Relaxed point defects in La2BiCuS5 (Pnma)

Each is one defect in a periodic cell, named by the atoms that it adds and removes. Nearby atoms may have rearranged, and its site needn't be the most stable one. Unless it was free, the lattice is the bulk crystal's, which may come from another functional.

One interstitial S atom (Bi12Cu12La24S61, charge -2), loosely relaxed in r2SCAN:
109
Lattice="0 -11.9939 0 -12.0602 0 0 0 0 -17.0747" pbc="T T T"
Cu -10.923 -9.018 -17.025
Cu -1.138 -6.999 -17.005
Cu -10.907 -4.978 -17.027
Cu -10.979 -1.011 -16.824
S -4.739 -10.916 -16.553
S -4.741 -3.079 -16.555
S -4.713 -6.997 -16.528
S -1.009 -9.021 -15.781
S -1.003 -4.973 -15.783
La -7.455 -10.993 -15.4
La -7.49 -6.994 -15.403
La -7.458 -2.996 -15.394
S -9.671 -8.951 -15.129
S -9.669 -5.042 -15.123
S -9.525 -0.998 -15.062
S -0.606 -0.995 -15.044
Bi -3.368 -0.999 -14.846
Bi -3.582 -9.015 -14.715
Bi -3.578 -4.98 -14.716
La -11.661 -6.997 -14.097
La -11.39 -10.941 -13.916
La -11.397 -3.057 -13.92
S -6.017 -1 -13.679
S -6.136 -8.974 -13.607
S -6.132 -5.018 -13.607
S -2.926 -11.001 -13.021
S -2.82 -6.998 -13.043
S -2.922 -2.991 -13.022
S -8.801 -10.99 -12.4
S -8.88 -6.998 -12.45
S -8.802 -3.003 -12.398
S -0.118 -8.965 -11.897
S -0.117 -5.031 -11.894
S -0.058 -1.003 -11.786
La -5.587 -11.008 -11.52
La -5.591 -6.995 -11.465
La -5.586 -2.985 -11.519
Bi -9.63 -8.978 -10.781
Bi -9.629 -5.016 -10.783
Bi -9.624 -1 -10.699
S -3.718 -8.999 -10.405
S -3.718 -4.995 -10.404
S -3.699 -1.001 -10.396
La -1.515 -11.014 -10.159
La -1.525 -6.998 -10.157
La -1.515 -2.985 -10.156
S -7.053 -8.995 -9.778
S -7.053 -5 -9.778
S -6.997 -1.001 -9.769
S -10.788 -11.002 -8.981
S -10.806 -6.998 -8.987
S -10.789 -2.992 -8.983
Cu -7.113 -10.99 -8.563
Cu -7.212 -6.996 -8.574
Cu -7.113 -3.004 -8.564
Cu -4.943 -9.04 -8.502
Cu -4.945 -4.963 -8.501
Cu -4.909 -1.001 -8.482
S -1.292 -9.038 -7.989
S -1.291 -4.962 -7.99
S -1.317 -1.001 -7.925
S -5.051 -7 -7.376
S -4.991 -11.014 -7.283
S -4.993 -2.984 -7.284
La -10.574 -9.001 -6.802
La -10.575 -4.995 -6.801
La -10.584 -1.002 -6.765
S -8.338 -11 -6.645
S -8.366 -7.002 -6.619
S -8.341 -3 -6.646
Bi -2.529 -6.999 -6.248
Bi -2.442 -10.965 -6.147
Bi -2.445 -3.033 -6.15
La -6.43 -9.002 -5.592
La -6.436 -5.003 -5.591
La -6.457 -1.006 -5.547
S -12.004 -6.999 -5.091
S -11.954 -11.007 -5.039
S -11.957 -2.991 -5.038
S -3.488 -8.922 -4.717
S -3.49 -5.076 -4.718
S -3.275 -1.003 -4.533
S -9.164 -1 -3.985
S -9.283 -9.007 -3.939
S -9.281 -4.991 -3.939
S -5.979 -7.001 -3.46
S -5.982 -10.979 -3.429
S -5.98 -3.025 -3.425
La -0.245 -8.971 -2.893
La -0.246 -5.023 -2.89
La -0.635 -1 -2.773
Bi -8.496 -11.013 -2.287
S -2.367 -10.633 -2.253
Bi -8.438 -6.999 -2.283
S -2.369 -3.364 -2.251
Bi -8.496 -2.981 -2.289
S -2.249 -7 -1.929
La -4.518 -8.941 -1.695
La -4.517 -5.065 -1.695
La -4.537 -1.003 -1.7
S -11.058 -11.042 -1.102
S -10.978 -6.997 -1.11
S -11.058 -2.952 -1.098
S -7.326 -8.977 -0.529
S -7.329 -5.018 -0.53
S -7.276 -1.003 -0.531
S -2.081 -1.003 -0.375
Cu -1.3 -10.751 -0.216
Cu -1.304 -3.243 -0.21

One interstitial S atom (Bi12Cu12La24S61, charge -1, atomic moments summing to 0.8 μB), loosely relaxed in r2SCAN:
109
Lattice="0 -11.9939 0 -12.0602 0 0 0 0 -17.0747" pbc="T T T"
Cu -10.926 -9.009 -17.04
Cu -1.14 -6.999 -17.01
Cu -10.913 -4.984 -17.039
Cu -10.973 -0.998 -16.861
S -4.735 -3.063 -16.551
S -4.732 -10.934 -16.547
S -4.726 -6.997 -16.517
S -1.01 -9.022 -15.778
S -1.007 -4.976 -15.777
La -7.464 -10.99 -15.398
La -7.507 -6.995 -15.391
La -7.466 -3.001 -15.397
S -9.685 -8.959 -15.136
S -9.687 -5.031 -15.128
S -9.552 -0.998 -15.073
S -0.661 -0.984 -15.118
Bi -3.432 -0.999 -14.782
Bi -3.598 -9.013 -14.706
Bi -3.597 -4.981 -14.709
La -11.646 -7.001 -14.082
La -11.403 -10.951 -13.919
La -11.415 -3.034 -13.927
S -6.03 -1.001 -13.671
S -6.139 -8.977 -13.602
S -6.136 -5.016 -13.602
S -2.935 -11.008 -13.013
S -2.826 -6.997 -13.044
S -2.928 -2.986 -13.017
S -8.883 -6.998 -12.461
S -8.801 -10.994 -12.415
S -8.804 -2.999 -12.417
S -0.119 -8.972 -11.9
S -0.117 -5.022 -11.903
S -0.064 -1.001 -11.805
La -5.594 -11.006 -11.503
La -5.588 -6.997 -11.463
La -5.593 -2.987 -11.503
Bi -9.628 -8.983 -10.794
Bi -9.626 -5.011 -10.797
Bi -9.62 -1.002 -10.724
S -3.718 -8.999 -10.397
S -3.717 -4.996 -10.397
S -3.703 -1.001 -10.388
La -1.517 -11.01 -10.157
La -1.522 -6.999 -10.155
La -1.515 -2.987 -10.155
S -7.053 -8.993 -9.77
S -7.052 -5.002 -9.771
S -7.006 -1.001 -9.757
S -10.782 -11.002 -8.994
S -10.793 -6.997 -9
S -10.783 -2.994 -8.995
Cu -7.114 -10.988 -8.555
Cu -7.206 -6.997 -8.57
Cu -7.114 -3.007 -8.556
Cu -4.942 -9.027 -8.493
Cu -4.942 -4.974 -8.492
Cu -4.912 -1.001 -8.476
S -1.285 -9.026 -7.985
S -1.285 -4.972 -7.983
S -1.304 -1.002 -7.941
S -4.993 -11.01 -7.275
S -5.038 -7 -7.345
S -4.993 -2.987 -7.276
La -10.556 -9.001 -6.815
La -10.556 -4.996 -6.817
La -10.576 -1.003 -6.791
S -8.337 -11 -6.637
S -8.353 -7.001 -6.613
S -8.338 -3 -6.639
Bi -2.433 -10.971 -6.166
Bi -2.502 -7.001 -6.231
Bi -2.435 -3.025 -6.165
La -6.419 -9.003 -5.586
La -6.423 -4.999 -5.586
La -6.468 -1.006 -5.557
S -11.956 -10.993 -5.052
S -11.986 -6.997 -5.098
S -11.956 -3.005 -5.052
S -3.41 -8.946 -4.662
S -3.414 -5.054 -4.667
S -3.223 -1 -4.512
S -9.207 -1.001 -3.976
S -9.289 -9.006 -3.938
S -9.287 -4.992 -3.938
S -5.967 -7.001 -3.453
S -5.98 -10.98 -3.437
S -5.98 -3.021 -3.435
La -0.265 -8.956 -2.917
La -0.261 -5.037 -2.916
La -0.557 -1 -2.875
Bi -8.493 -11.011 -2.295
Bi -8.449 -6.999 -2.294
Bi -8.495 -2.985 -2.295
S -2.356 -10.639 -2.151
S -2.36 -3.362 -2.166
S -2.265 -6.998 -1.915
La -4.545 -8.946 -1.671
La -4.544 -5.057 -1.674
La -4.576 -1.002 -1.726
S -11.054 -11.034 -1.123
S -10.99 -6.995 -1.131
S -11.056 -2.957 -1.118
S -7.335 -8.981 -0.523
S -7.338 -5.017 -0.524
S -7.293 -1.003 -0.525
S -2.06 -1.018 -0.535
Cu -1.284 -3.19 -0.158
Cu -1.275 -10.834 -0.148

One interstitial La atom (Bi12Cu12La25S60, charge +3), loosely relaxed in r2SCAN:
109
Lattice="0 -11.9939 0 -12.0602 0 0 0 0 -17.0747" pbc="T T T"
Cu -1.067 -10.923 -17.023
Cu -1.075 -7.142 -17.033
Cu -11.083 -5.097 -17.024
Cu -11.495 -1.176 -16.992
La -1.853 -3.089 -16.688
S -4.68 -2.996 -16.673
S -4.733 -11.013 -16.544
S -4.764 -7.015 -16.548
S -0.977 -9.037 -15.69
S -0.926 -5.35 -15.561
S -1.027 -0.75 -15.52
La -7.522 -7.023 -15.432
La -7.559 -3.047 -15.399
La -7.452 -10.96 -15.339
S -9.673 -9.031 -15.218
S -9.715 -5.021 -15.178
S -9.73 -1.022 -15.198
Bi -3.623 -9.025 -14.762
Bi -3.698 -5.194 -14.572
Bi -3.757 -0.886 -14.571
La -11.499 -10.947 -13.976
La -11.457 -7.104 -13.984
La -11.47 -3.052 -13.892
S -6.147 -8.997 -13.62
S -6.181 -4.996 -13.598
S -6.216 -1.054 -13.562
S -2.643 -3.029 -13.273
S -2.983 -10.963 -12.979
S -2.977 -7.085 -12.968
S -8.85 -11.011 -12.477
S -8.831 -7.03 -12.472
S -8.869 -3.022 -12.481
S -0.148 -9.023 -11.905
S -0.119 -5.055 -11.929
S -0.116 -1.008 -11.929
La -5.665 -10.994 -11.414
La -5.67 -7.03 -11.429
La -5.706 -3.026 -11.381
Bi -9.642 -9.02 -10.808
Bi -9.658 -5.041 -10.794
Bi -9.661 -1.009 -10.791
S -3.754 -9.018 -10.385
S -3.757 -4.988 -10.443
S -3.758 -1.059 -10.447
La -1.55 -3.025 -10.189
La -1.556 -11.031 -10.144
La -1.561 -7.018 -10.142
S -7.105 -9.011 -9.728
S -7.1 -5.015 -9.732
S -7.1 -1.012 -9.723
S -10.802 -11.031 -9.055
S -10.811 -7.013 -9.062
S -10.811 -3.019 -9.065
Cu -7.198 -11 -8.523
Cu -4.952 -9.002 -8.48
Cu -7.198 -7.008 -8.538
Cu -4.941 -5 -8.506
Cu -7.208 -3.014 -8.543
Cu -4.937 -1.013 -8.508
S -1.286 -9.025 -8.009
S -1.322 -5.007 -7.999
S -1.324 -1.035 -7.993
S -5.031 -11.009 -7.3
S -5.036 -7.004 -7.303
S -5.037 -3.011 -7.294
La -10.573 -9.015 -6.883
La -10.586 -5.018 -6.885
La -10.585 -1.023 -6.87
S -8.392 -11.014 -6.607
S -8.394 -6.995 -6.626
S -8.395 -3.025 -6.623
Bi -2.47 -10.993 -6.217
Bi -2.478 -7.029 -6.219
Bi -2.475 -3.027 -6.232
La -6.485 -8.996 -5.645
La -6.483 -5.022 -5.621
La -6.493 -1.018 -5.648
S -11.98 -10.997 -5.106
S -11.99 -7.032 -5.123
S -11.986 -3.032 -5.115
S -3.275 -5.057 -4.6
S -3.247 -0.987 -4.593
S -3.182 -9.009 -4.521
S -9.301 -8.931 -4.022
S -9.335 -1.024 -3.972
S -9.344 -5.013 -3.945
S -5.91 -10.981 -3.528
S -5.975 -7.045 -3.479
S -6.09 -2.996 -3.445
La -0.451 -1.009 -3.075
La -0.457 -9.005 -2.976
La -0.456 -5.074 -3.047
Bi -8.425 -10.893 -2.513
Bi -8.565 -3.043 -2.373
Bi -8.478 -7.001 -2.296
S -2.5 -3.028 -2.246
S -2.289 -11.034 -1.861
S -2.326 -6.997 -1.847
La -4.647 -5.072 -1.797
La -4.567 -0.959 -1.823
La -4.518 -9.005 -1.684
S -11.054 -7.051 -1.258
S -11.012 -11.09 -1.196
S -11.334 -3.088 -1.122
S -7.301 -9.028 -0.574
S -7.335 -5.002 -0.535
S -7.256 -1.031 -0.473
Cu -9.329 -0.388 -0.334
Cu -10.986 -9.036 -0.016

One interstitial Cu atom (Bi12Cu13La24S60, charge +1), loosely relaxed in r2SCAN:
109
Lattice="0 -11.9939 0 -12.0602 0 0 0 0 -17.0747" pbc="T T T"
Cu -1.063 -10.991 -17.028
Cu -1.072 -6.997 -17.02
Cu -1.064 -3.005 -17.027
S -4.714 -10.987 -16.56
S -4.713 -3.006 -16.562
S -4.745 -6.995 -16.541
S -1.015 -9 -15.792
S -1.015 -4.996 -15.792
S -0.991 -1.001 -15.791
La -7.482 -10.936 -15.529
La -7.482 -3.055 -15.531
La -7.549 -6.999 -15.427
S -9.735 -1 -15.262
S -9.735 -8.997 -15.205
S -9.734 -4.999 -15.206
Bi -3.537 -1.001 -14.759
Bi -3.606 -8.99 -14.742
Bi -3.605 -5.002 -14.74
La -11.623 -10.963 -14.086
La -11.62 -7 -14.106
La -11.621 -3.036 -14.09
S -6.156 -8.994 -13.657
S -6.157 -5.002 -13.66
S -6.182 -0.999 -13.696
Cu -8.493 -1.002 -13.314
S -2.859 -10.999 -13.073
S -2.866 -6.997 -13.071
S -2.856 -2.993 -13.073
S -8.893 -10.949 -12.506
S -8.909 -6.998 -12.491
S -8.892 -3.047 -12.503
S -0.132 -8.988 -11.952
S -0.129 -5.007 -11.952
S -0.122 -1.005 -11.959
La -5.631 -10.988 -11.511
La -5.626 -6.996 -11.515
La -5.631 -3.007 -11.512
Bi -9.678 -8.948 -10.795
Bi -9.675 -5.051 -10.795
Bi -9.728 -1.001 -10.681
S -3.747 -9.003 -10.422
S -3.747 -4.993 -10.422
S -3.749 -1.001 -10.424
La -1.56 -10.993 -10.193
La -1.571 -6.996 -10.204
La -1.563 -3.007 -10.194
S -7.067 -8.995 -9.799
S -7.067 -5.001 -9.797
S -7.066 -1.001 -9.798
S -10.797 -6.998 -9.081
S -10.82 -10.995 -9.037
S -10.821 -3.001 -9.039
Cu -7.104 -10.994 -8.581
Cu -7.102 -6.997 -8.58
Cu -7.105 -2.999 -8.58
Cu -4.949 -8.994 -8.496
Cu -4.949 -4.998 -8.495
Cu -4.952 -0.999 -8.497
S -1.271 -8.986 -8.014
S -1.271 -5.008 -8.015
S -1.3 -1.002 -8.011
S -4.994 -10.992 -7.277
S -4.994 -6.997 -7.276
S -4.994 -3 -7.276
La -10.535 -9.003 -6.826
La -10.537 -4.988 -6.826
La -10.553 -1 -6.826
S -8.337 -10.996 -6.671
S -8.342 -6.996 -6.675
S -8.336 -2.999 -6.67
Bi -2.42 -10.991 -6.211
Bi -2.413 -6.995 -6.208
Bi -2.419 -3.003 -6.211
La -6.445 -8.996 -5.587
La -6.444 -5.001 -5.588
La -6.446 -0.999 -5.591
S -11.943 -10.99 -5.084
S -11.933 -6.997 -5.09
S -11.944 -3.001 -5.084
S -3.159 -8.991 -4.537
S -3.159 -5 -4.536
S -3.16 -1.001 -4.542
S -9.195 -9.002 -4.015
S -9.194 -4.993 -4.015
S -9.196 -1.001 -4.013
S -5.899 -10.995 -3.457
S -5.9 -6.997 -3.454
S -5.901 -3.001 -3.458
La -0.432 -0.998 -2.961
La -0.427 -8.989 -2.946
La -0.426 -4.999 -2.948
Bi -8.436 -10.995 -2.361
Bi -8.447 -6.998 -2.359
Bi -8.438 -2.999 -2.36
S -2.289 -11 -1.87
S -2.297 -6.996 -1.86
S -2.289 -2.996 -1.87
La -4.492 -8.998 -1.674
La -4.492 -5 -1.675
La -4.496 -1.002 -1.678
S -11.018 -10.984 -1.268
S -11.025 -6.995 -1.262
S -11.019 -3.005 -1.267
S -7.292 -8.972 -0.576
S -7.29 -5.027 -0.576
S -7.283 -1.002 -0.566
Cu -10.992 -0.997 -0.12
Cu -10.972 -8.99 -0.037
Cu -10.972 -5 -0.037

One interstitial Bi atom (Bi13Cu12La24S60, charge +3), relaxed in r2SCAN:
109
Lattice="0 -11.9939 0 -12.0602 0 0 0 0 -17.0747" pbc="T T T"
Cu -1.086 -10.991 -17.021
Cu -1.073 -7.009 -17.021
Cu -10.595 -5.997 -16.851
Cu -10.669 -0.086 -16.865
Bi -11.347 -3.044 -16.786
Cu -2.172 -2.999 -16.805
S -4.762 -11.014 -16.471
S -4.761 -6.978 -16.471
S -4.54 -3.002 -16.511
S -1.04 -9.004 -15.813
S -1.109 -5.012 -15.833
S -1.092 -1.007 -15.84
La -7.545 -10.972 -15.387
La -7.536 -7.03 -15.381
La -7.465 -3.004 -15.356
S -9.807 -8.999 -15.183
S -9.797 -4.995 -15.111
S -9.805 -1.029 -15.12
Bi -3.634 -8.998 -14.734
Bi -3.65 -5.063 -14.603
Bi -3.645 -0.937 -14.611
La -11.721 -10.954 -14.003
La -11.722 -7.049 -13.997
La -11.83 -3.003 -13.666
S -6.156 -9 -13.61
S -6.17 -4.995 -13.577
S -6.166 -1.012 -13.582
S -2.808 -10.96 -13.039
S -2.81 -7.038 -13.037
S -2.796 -2.999 -13.008
S -8.965 -11.002 -12.567
S -8.957 -6.997 -12.555
S -9.016 -3.004 -12.558
S -0.149 -9.002 -11.907
S -0.153 -5.056 -11.838
S -0.158 -0.95 -11.841
La -5.589 -10.981 -11.459
La -5.592 -7.011 -11.457
La -5.553 -3.003 -11.425
Bi -9.642 -9.001 -10.862
Bi -9.609 -5.025 -10.814
Bi -9.617 -0.981 -10.819
S -3.719 -8.998 -10.398
S -3.704 -5.017 -10.409
S -3.71 -0.987 -10.403
La -1.544 -10.985 -10.118
La -1.541 -7.011 -10.118
La -1.565 -3.004 -10.062
S -7.063 -8.998 -9.811
S -7.043 -5.001 -9.796
S -7.049 -0.998 -9.803
S -10.765 -10.996 -9.066
S -10.763 -7.003 -9.067
S -10.772 -3 -9.072
Cu -7.104 -10.991 -8.592
Cu -7.103 -7.003 -8.591
Cu -7.104 -2.998 -8.587
Cu -4.947 -8.997 -8.498
Cu -4.892 -5.002 -8.489
Cu -4.914 -0.993 -8.491
S -1.247 -8.997 -7.975
S -1.26 -5.007 -7.963
S -1.26 -0.993 -7.967
S -4.977 -10.99 -7.303
S -4.975 -7.004 -7.308
S -4.981 -2.997 -7.316
La -10.475 -8.996 -6.896
La -10.485 -4.992 -6.887
La -10.486 -1.01 -6.886
S -8.297 -10.988 -6.678
S -8.297 -7.009 -6.679
S -8.3 -3 -6.675
Bi -2.417 -10.98 -6.233
Bi -2.419 -7.013 -6.238
Bi -2.412 -2.993 -6.237
La -6.405 -8.996 -5.582
La -6.406 -5.015 -5.612
La -6.413 -0.99 -5.605
S -11.942 -2.998 -5.171
S -11.911 -10.968 -5.142
S -11.914 -7.018 -5.147
S -3.204 -8.997 -4.552
S -3.211 -5.014 -4.574
S -3.198 -0.982 -4.565
S -9.038 -9.001 -4.054
S -8.986 -5.011 -4.092
S -9.003 -0.991 -4.085
S -5.774 -3.001 -3.463
S -5.856 -10.992 -3.411
S -5.849 -7 -3.41
La -0.598 -8.993 -3.062
La -0.626 -5.076 -3.145
La -0.601 -0.907 -3.132
Bi -8.382 -10.993 -2.392
Bi -8.369 -7.004 -2.403
Bi -8.223 -2.999 -2.447
S -10.993 -3.002 -2.135
S -2.341 -2.994 -1.96
S -2.367 -10.986 -1.833
S -2.37 -7.01 -1.829
La -4.561 -9.002 -1.6
La -4.524 -5.017 -1.632
La -4.525 -0.985 -1.637
S -11.073 -10.849 -1.487
S -11.08 -7.082 -1.542
S -7.321 -9.001 -0.495
S -7.32 -4.962 -0.458
S -7.314 -1.051 -0.455
Cu -10.978 -8.893 -0.049

One interstitial Bi atom (Bi13Cu12La24S60, charge +2, atomic moments summing to 0.7 μB), loosely relaxed in r2SCAN:
109
Lattice="0 -11.9939 0 -12.0602 0 0 0 0 -17.0747" pbc="T T T"
Cu -1.088 -11.003 -17.009
Cu -1.081 -6.993 -17.004
Cu -10.605 -6.04 -16.786
Bi -10.545 -3.031 -16.758
Cu -2.008 -3 -16.795
Cu -10.642 -0.014 -16.795
S -4.764 -11.003 -16.479
S -4.761 -6.995 -16.478
S -4.554 -3.002 -16.5
S -1.049 -9.001 -15.815
S -1.051 -4.984 -15.839
S -1.046 -1.021 -15.844
La -7.536 -10.974 -15.379
La -7.53 -7.034 -15.369
La -7.365 -3.007 -15.368
S -9.818 -8.999 -15.164
S -9.77 -5.11 -15.003
S -9.775 -0.921 -15.019
Bi -3.632 -9 -14.739
Bi -3.581 -5.075 -14.66
Bi -3.582 -0.932 -14.663
La -11.769 -10.961 -13.985
La -11.771 -7.047 -13.983
La -11.964 -3.006 -13.85
S -6.154 -9.006 -13.611
S -6.132 -5.007 -13.594
S -6.134 -1.001 -13.599
S -2.803 -10.957 -13.046
S -2.804 -7.044 -13.044
S -2.816 -3.003 -13.033
S -9.006 -3.005 -12.581
S -8.943 -10.98 -12.527
S -8.925 -7.025 -12.508
S -0.144 -9.003 -11.883
S -0.172 -5.033 -11.869
S -0.173 -0.978 -11.871
La -5.604 -10.99 -11.466
La -5.611 -7.012 -11.466
La -5.58 -3.002 -11.448
Bi -9.638 -1.004 -10.851
Bi -9.636 -9.003 -10.825
Bi -9.635 -5.008 -10.849
S -3.724 -9.002 -10.407
S -3.723 -5.012 -10.417
S -3.721 -0.996 -10.416
La -1.551 -10.998 -10.128
La -1.551 -7.006 -10.127
La -1.563 -3.003 -10.1
S -7.058 -9.001 -9.799
S -7.066 -4.999 -9.806
S -7.066 -1.002 -9.809
S -10.789 -11.012 -9.055
S -10.787 -6.987 -9.057
S -10.789 -3 -9.071
Cu -7.109 -10.998 -8.593
Cu -7.11 -6.998 -8.594
Cu -7.11 -2.999 -8.59
Cu -4.943 -8.997 -8.5
Cu -4.937 -5.005 -8.508
Cu -4.938 -0.992 -8.509
S -1.265 -8.999 -7.98
S -1.284 -5 -7.972
S -1.283 -1 -7.971
S -4.981 -10.992 -7.307
S -4.982 -7.003 -7.309
S -4.996 -2.998 -7.324
La -10.502 -8.995 -6.893
La -10.51 -4.994 -6.885
La -10.511 -1.008 -6.886
S -8.311 -10.986 -6.684
S -8.31 -7.011 -6.684
S -8.316 -3 -6.682
Bi -2.425 -10.982 -6.229
Bi -2.425 -7.009 -6.234
Bi -2.423 -2.997 -6.246
La -6.421 -8.999 -5.591
La -6.41 -5.01 -5.614
La -6.412 -0.992 -5.611
S -11.966 -2.994 -5.183
S -11.927 -10.974 -5.123
S -11.93 -7.012 -5.125
S -3.234 -5.015 -4.575
S -3.228 -0.982 -4.572
S -3.207 -8.996 -4.548
S -9.055 -9 -4.054
S -8.994 -5.023 -4.111
S -9 -0.978 -4.109
S -5.825 -3 -3.456
S -5.868 -10.989 -3.413
S -5.859 -7.002 -3.417
La -0.656 -5.049 -3.102
La -0.644 -0.927 -3.093
La -0.595 -8.99 -3.045
Bi -8.323 -2.999 -2.49
Bi -8.388 -10.987 -2.386
Bi -8.375 -7.006 -2.395
S -11.092 -2.989 -2.124
S -2.391 -2.994 -1.942
S -2.377 -10.979 -1.82
S -2.374 -7.012 -1.818
La -4.562 -8.998 -1.61
La -4.54 -5.01 -1.624
La -4.545 -0.994 -1.629
S -11.078 -10.853 -1.468
S -11.079 -7.066 -1.525
S -7.331 -9.003 -0.507
S -7.33 -4.986 -0.463
S -7.33 -1.029 -0.463
Cu -10.975 -8.888 -0.038

S in place of one La atom (Bi12Cu12La23S61, charge -1), loosely relaxed in r2SCAN:
108
Lattice="0 -11.9939 0 -12.0602 0 0 0 0 -17.0747" pbc="T T T"
Cu -1.159 -10.971 -16.955
Cu -1.075 -7.01 -17.03
Cu -1.151 -2.968 -16.993
S -4.953 -11.164 -16.66
S -4.74 -2.97 -16.556
S -4.755 -6.983 -16.549
S -6.909 -11.768 -16.237
S -1.048 -8.984 -15.767
S -1.034 -4.988 -15.828
S -1.038 -0.982 -15.784
La -7.541 -7.07 -15.375
La -7.489 -2.861 -15.325
S -9.747 -1.082 -15.265
S -9.766 -8.882 -15.209
S -9.721 -4.974 -15.198
Bi -3.653 -4.995 -14.777
Bi -3.654 -8.966 -14.648
Bi -3.608 -1.059 -14.601
La -11.395 -10.978 -14.187
La -11.611 -6.982 -14.131
La -11.606 -2.987 -14.126
S -6.115 -8.943 -13.555
S -6.137 -4.983 -13.604
S -6.026 -1.154 -13.403
S -2.853 -7.013 -13.106
S -2.772 -3.039 -13.073
S -2.927 -10.98 -13.023
S -8.857 -10.992 -12.497
S -8.869 -6.99 -12.492
S -8.914 -2.986 -12.509
S -0.109 -9.005 -11.987
S -0.104 -0.97 -11.982
S -0.116 -5.003 -11.946
La -5.636 -11.013 -11.545
La -5.616 -7.004 -11.48
La -5.552 -3.03 -11.395
Bi -9.646 -9.026 -10.874
Bi -9.645 -4.994 -10.865
Bi -9.64 -0.959 -10.873
S -3.714 -8.983 -10.388
S -3.675 -5.03 -10.39
S -3.684 -1.007 -10.369
La -1.519 -10.987 -10.229
La -1.491 -7.01 -10.187
La -1.485 -2.986 -10.19
S -7.056 -8.997 -9.773
S -7.059 -5.009 -9.751
S -7.051 -1.002 -9.767
S -10.809 -10.977 -9.037
S -10.799 -6.982 -9.033
S -10.804 -2.99 -9.035
Cu -7.112 -10.998 -8.577
Cu -7.132 -7.012 -8.563
Cu -7.128 -2.997 -8.569
Cu -4.951 -8.996 -8.486
Cu -4.927 -5.002 -8.491
Cu -4.948 -0.986 -8.486
S -1.289 -8.989 -7.984
S -1.298 -4.99 -7.975
S -1.278 -0.979 -7.977
S -5.008 -10.988 -7.251
S -5.005 -6.992 -7.259
S -5.002 -2.992 -7.273
La -10.564 -8.972 -6.863
La -10.572 -4.966 -6.891
La -10.56 -0.98 -6.864
S -8.352 -10.975 -6.669
S -8.354 -2.97 -6.666
S -8.353 -6.977 -6.647
Bi -2.409 -10.966 -6.217
Bi -2.422 -6.987 -6.185
Bi -2.412 -2.992 -6.205
La -6.482 -8.985 -5.585
La -6.465 -4.965 -5.615
La -6.496 -0.989 -5.592
S -11.96 -10.966 -5.07
S -11.946 -6.985 -5.08
S -11.961 -2.975 -5.09
S -3.165 -8.989 -4.518
S -3.158 -4.985 -4.525
S -3.135 -0.977 -4.528
S -9.263 -4.956 -4.065
S -9.212 -8.984 -3.994
S -9.263 -0.958 -3.996
S -5.953 -10.984 -3.457
S -5.902 -6.948 -3.491
S -5.937 -3.001 -3.475
La -0.439 -4.992 -2.959
La -0.414 -0.983 -2.957
La -0.452 -8.965 -2.93
Bi -8.582 -3.078 -2.463
Bi -8.505 -10.898 -2.302
Bi -8.38 -6.983 -2.265
S -2.323 -6.977 -1.861
S -2.302 -3.007 -1.878
S -2.391 -10.968 -1.78
La -4.439 -1.053 -1.817
La -4.568 -8.939 -1.739
La -4.55 -4.988 -1.657
S -11.026 -6.979 -1.28
S -11.062 -3.003 -1.279
S -11.092 -10.966 -1.237
S -7.316 -8.844 -0.689
S -7.295 -1.077 -0.712
S -7.329 -4.975 -0.555
Cu -11.036 -8.949 -0.007
Cu -10.977 -4.997 -0.021
Cu -11.042 -1.005 -0.044
